Relaxed surfaces of CoNiGa2Ge (P3m1)

Miller indices refer to the conventional cell with roughly a = 4.1 Å, c = 4.8 Å. A slab's termination, or an adsorbate's site, needn't be the most stable one. Unless it was free, the lattice is the bulk crystal's, which may come from another functional.

A (11-20) slab (4 Co, 8 Ga, 4 Ge and 4 Ni atoms), relaxed in RPBE:
20
Lattice="4.864 0 0 0 7.1834 0 0 0 20.241" pbc="T T F"
Ge 3.104 1.15 6.914
Ga 0.048 3.596 6.912
Ga 1.709 6.036 6.918
Co 0.641 1.231 7.069
Ni 4.151 5.988 7.125
Ga 1.715 2.376 9.029
Ge 3.087 4.789 9.041
Ga 0.131 0.003 9.082
Co 0.67 4.747 9.11
Ni 4.122 2.409 9.158
Co 0.67 1.155 11.131
Ni 4.122 6.001 11.083
Ge 3.087 1.197 11.2
Ga 0.131 3.595 11.159
Ga 1.715 5.967 11.212
Ni 4.151 2.396 13.116
Co 0.641 4.823 13.172
Ga 0.048 0.005 13.329
Ga 1.709 2.444 13.323
Ge 3.104 4.742 13.327

A (11-20) slab with H added as an adsorbate (8 Co, 16 Ga, 8 Ge, 1 H and 8 Ni atoms), relaxed in RPBE with the first 20 atoms held:
41
Lattice="4.864 7.1834 0 -4.864 7.1834 0 0 0 20.241" pbc="T T F"
Ga 0.048 3.596 5.662
Ga -3.155 6.036 5.668
Ga 1.709 6.036 5.668
Ge -1.76 8.334 5.664
Ge 3.104 8.334 5.664
Ga 0.048 10.78 5.662
Co 0.641 1.231 5.819
Co 0.641 8.415 5.819
Ni -0.713 5.988 5.875
Ni -0.713 13.171 5.875
Ge -1.777 4.789 7.791
Ge 3.087 4.789 7.791
Ga -4.733 7.187 7.832
Ga 0.131 7.187 7.832
Ga -3.149 9.559 7.779
Ga 1.715 9.559 7.779
Ni -0.742 2.409 7.908
Co 0.67 4.747 7.86
Ni -0.742 9.592 7.908
Co 0.67 11.93 7.86
Ni -0.749 13.188 9.847
Co 0.673 1.175 9.901
Ga 0.13 3.588 9.906
Ga -3.171 5.98 9.921
Ni -0.74 5.983 9.861
Co 0.678 8.341 9.894
Ge -1.75 8.359 9.894
Ga 0.138 10.775 9.908
Ga 1.714 5.959 9.985
Ge 3.093 8.391 9.978
Ni -0.661 2.421 11.949
Ni -0.687 9.576 11.877
Co 0.616 11.999 11.925
Ge -1.818 4.84 12.015
Co 0.561 4.777 11.971
Ga -3.098 9.512 12.022
Ge 3.085 4.71 12.1
Ga -4.839 7.174 12.088
Ga 0.067 7.189 12.094
Ga 1.732 9.642 12.125
H 0.215 3.5 12.971

A (11-20) slab with H added as an adsorbate (8 Co, 16 Ga, 8 Ge, 1 H and 8 Ni atoms), relaxed in RPBE with the first 20 atoms held:
41
Lattice="4.864 7.1834 0 -4.864 7.1834 0 0 0 20.241" pbc="T T F"
Ga 0.048 3.596 5.662
Ga -3.155 6.036 5.668
Ga 1.709 6.036 5.668
Ge -1.76 8.334 5.664
Ge 3.104 8.334 5.664
Ga 0.048 10.78 5.662
Co 0.641 1.231 5.819
Co 0.641 8.415 5.819
Ni -0.713 5.988 5.875
Ni -0.713 13.171 5.875
Ge -1.777 4.789 7.791
Ge 3.087 4.789 7.791
Ga -4.733 7.187 7.832
Ga 0.131 7.187 7.832
Ga -3.149 9.559 7.779
Ga 1.715 9.559 7.779
Ni -0.742 2.409 7.908
Co 0.67 4.747 7.86
Ni -0.742 9.592 7.908
Co 0.67 11.93 7.86
Ni -0.742 6.004 9.85
Ni -0.74 13.186 9.843
Co 0.696 1.167 9.908
Ga 0.095 3.599 9.893
Ga 1.715 5.966 9.921
Co 0.65 8.349 9.881
Ge -1.772 8.36 9.896
Ge 3.083 8.386 9.948
Ga 0.115 10.766 9.929
Ga -3.149 5.946 9.973
Ni -0.726 2.393 11.867
Co 0.676 4.789 11.909
Ni -0.712 9.473 11.936
Co 0.633 11.999 11.934
Ge 3.116 4.815 12.039
Ga 1.675 2.478 12.056
Ge -1.741 4.73 12.101
Ga -4.814 7.195 12.076
Ga 0.16 7.151 12.061
Ga 1.708 9.62 12.121
H -1.764 9 13.016

A (11-20) slab with H added as an adsorbate (8 Co, 16 Ga, 8 Ge, 1 H and 8 Ni atoms), relaxed in RPBE with the first 20 atoms held:
41
Lattice="4.864 7.1834 0 -4.864 7.1834 0 0 0 20.241" pbc="T T F"
Ga 0.048 3.596 5.662
Ga -3.155 6.036 5.668
Ga 1.709 6.036 5.668
Ge -1.76 8.334 5.664
Ge 3.104 8.334 5.664
Ga 0.048 10.78 5.662
Co 0.641 1.231 5.819
Co 0.641 8.415 5.819
Ni -0.713 5.988 5.875
Ni -0.713 13.171 5.875
Ge -1.777 4.789 7.791
Ge 3.087 4.789 7.791
Ga -4.733 7.187 7.832
Ga 0.131 7.187 7.832
Ga -3.149 9.559 7.779
Ga 1.715 9.559 7.779
Ni -0.742 2.409 7.908
Co 0.67 4.747 7.86
Ni -0.742 9.592 7.908
Co 0.67 11.93 7.86
Ni -0.741 13.189 9.839
Co 0.663 1.164 9.881
Ga 0.129 3.595 9.921
Ni -0.727 5.982 9.861
Ga 1.718 5.989 9.944
Co 0.66 8.348 9.882
Ge -1.778 8.392 9.939
Ga 0.152 10.784 9.905
Ga -3.147 5.986 9.956
Ge 3.08 8.394 9.96
Ni -0.725 2.383 11.872
Ni -0.727 9.607 11.869
Co 0.645 12.016 11.927
Ge 3.107 4.759 12.016
Co 0.623 4.88 11.984
Ge -1.763 4.762 12.058
Ga -4.804 7.191 12.095
Ga 0.053 7.226 12.099
Ga -3.166 9.632 12.086
Ga 1.697 9.643 12.123
H 0.84 4.743 13.462

A (11-20) slab with S added as an adsorbate (8 Co, 16 Ga, 8 Ge, 8 Ni and 1 S atoms), relaxed in RPBE with the first 20 atoms held:
41
Lattice="4.864 7.1834 0 -4.864 7.1834 0 0 0 20.241" pbc="T T F"
Ga 0.048 3.596 5.662
Ga -3.155 6.036 5.668
Ga 1.709 6.036 5.668
Ge -1.76 8.334 5.664
Ge 3.104 8.334 5.664
Ga 0.048 10.78 5.662
Co 0.641 1.231 5.819
Co 0.641 8.415 5.819
Ni -0.713 5.988 5.875
Ni -0.713 13.171 5.875
Ge -1.777 4.789 7.791
Ge 3.087 4.789 7.791
Ga -4.733 7.187 7.832
Ga 0.131 7.187 7.832
Ga -3.149 9.559 7.779
Ga 1.715 9.559 7.779
Ni -0.742 2.409 7.908
Co 0.67 4.747 7.86
Ni -0.742 9.592 7.908
Co 0.67 11.93 7.86
Ni -0.769 6.004 9.815
Co 0.665 1.157 9.88
Ga 0.149 3.591 9.889
Ga 1.684 5.985 9.894
Ge 3.112 8.348 9.876
Co 0.699 8.361 9.917
Ga 0.151 10.766 9.95
Ni -0.743 13.153 9.869
Ga -3.168 5.982 9.991
Ge -1.779 8.403 9.952
Ni -0.701 2.408 11.846
Co 0.611 4.813 11.901
Ni -0.739 9.529 11.93
Ge -1.788 4.696 12.013
Ge 3.01 4.883 11.98
Ga -0.026 7.131 12.028
Co 0.513 12.019 12.026
Ga -4.825 7.232 12.101
Ga 1.803 9.419 12.148
Ga -3.16 9.666 12.12
S 0.378 10.499 13.66

A (11-20) slab with S added as an adsorbate (8 Co, 16 Ga, 8 Ge, 8 Ni and 1 S atoms), relaxed in RPBE with the first 20 atoms held:
41
Lattice="4.864 7.1834 0 -4.864 7.1834 0 0 0 20.241" pbc="T T F"
Ga 0.048 3.596 5.662
Ga -3.155 6.036 5.668
Ga 1.709 6.036 5.668
Ge -1.76 8.334 5.664
Ge 3.104 8.334 5.664
Ga 0.048 10.78 5.662
Co 0.641 1.231 5.819
Co 0.641 8.415 5.819
Ni -0.713 5.988 5.875
Ni -0.713 13.171 5.875
Ge -1.777 4.789 7.791
Ge 3.087 4.789 7.791
Ga -4.733 7.187 7.832
Ga 0.131 7.187 7.832
Ga -3.149 9.559 7.779
Ga 1.715 9.559 7.779
Ni -0.742 2.409 7.908
Co 0.67 4.747 7.86
Ni -0.742 9.592 7.908
Co 0.67 11.93 7.86
Ni -0.748 6.005 9.846
Ni -0.748 13.185 9.828
Co 0.695 1.173 9.922
Ga 0.082 3.601 9.891
Ge 3.089 8.348 9.892
Ge -1.775 8.389 9.87
Ga 0.111 10.759 9.897
Ga 1.708 5.94 9.963
Ga -3.147 5.958 9.974
Co 0.642 8.297 9.977
Ni -0.739 2.368 11.829
Co 0.646 4.766 11.92
Co 0.629 12 11.89
Ga 1.722 9.55 11.996
Ni -0.667 9.698 11.962
Ge -1.781 4.663 12.116
Ge 3.083 4.781 12.081
Ga -0.126 7.102 12.109
Ga -4.839 7.164 12.075
Ga -3.226 9.579 12.134
S -1.664 8.361 13.483

A (11-20) slab with S added as an adsorbate (8 Co, 16 Ga, 8 Ge, 8 Ni and 1 S atoms), relaxed in RPBE with the first 20 atoms held:
41
Lattice="4.864 7.1834 0 -4.864 7.1834 0 0 0 20.241" pbc="T T F"
Ga 0.048 3.596 5.662
Ga -3.155 6.036 5.668
Ga 1.709 6.036 5.668
Ge -1.76 8.334 5.664
Ge 3.104 8.334 5.664
Ga 0.048 10.78 5.662
Co 0.641 1.231 5.819
Co 0.641 8.415 5.819
Ni -0.713 5.988 5.875
Ni -0.713 13.171 5.875
Ge -1.777 4.789 7.791
Ge 3.087 4.789 7.791
Ga -4.733 7.187 7.832
Ga 0.131 7.187 7.832
Ga -3.149 9.559 7.779
Ga 1.715 9.559 7.779
Ni -0.742 2.409 7.908
Co 0.67 4.747 7.86
Ni -0.742 9.592 7.908
Co 0.67 11.93 7.86
Ni -0.749 6.007 9.844
Ni -0.746 13.182 9.845
Co 0.679 1.165 9.882
Ga 0.105 3.605 9.895
Ga 1.69 5.984 9.907
Ge -1.768 8.372 9.948
Co 0.652 8.375 9.915
Ge 3.102 8.353 9.876
Ga 0.11 10.791 9.946
Ga -3.147 5.959 9.985
Ni -0.689 2.406 11.862
Co 0.639 4.8 11.924
Ni -0.631 9.517 11.983
Ga 1.779 9.497 12
Ga -3.129 9.65 12.012
Co 0.578 12.034 11.992
Ge -1.771 4.704 12.127
Ga 0.038 7.132 12.088
Ga -4.813 7.225 12.065
Ge 3.013 4.903 12.219
S -0.408 10.926 13.712
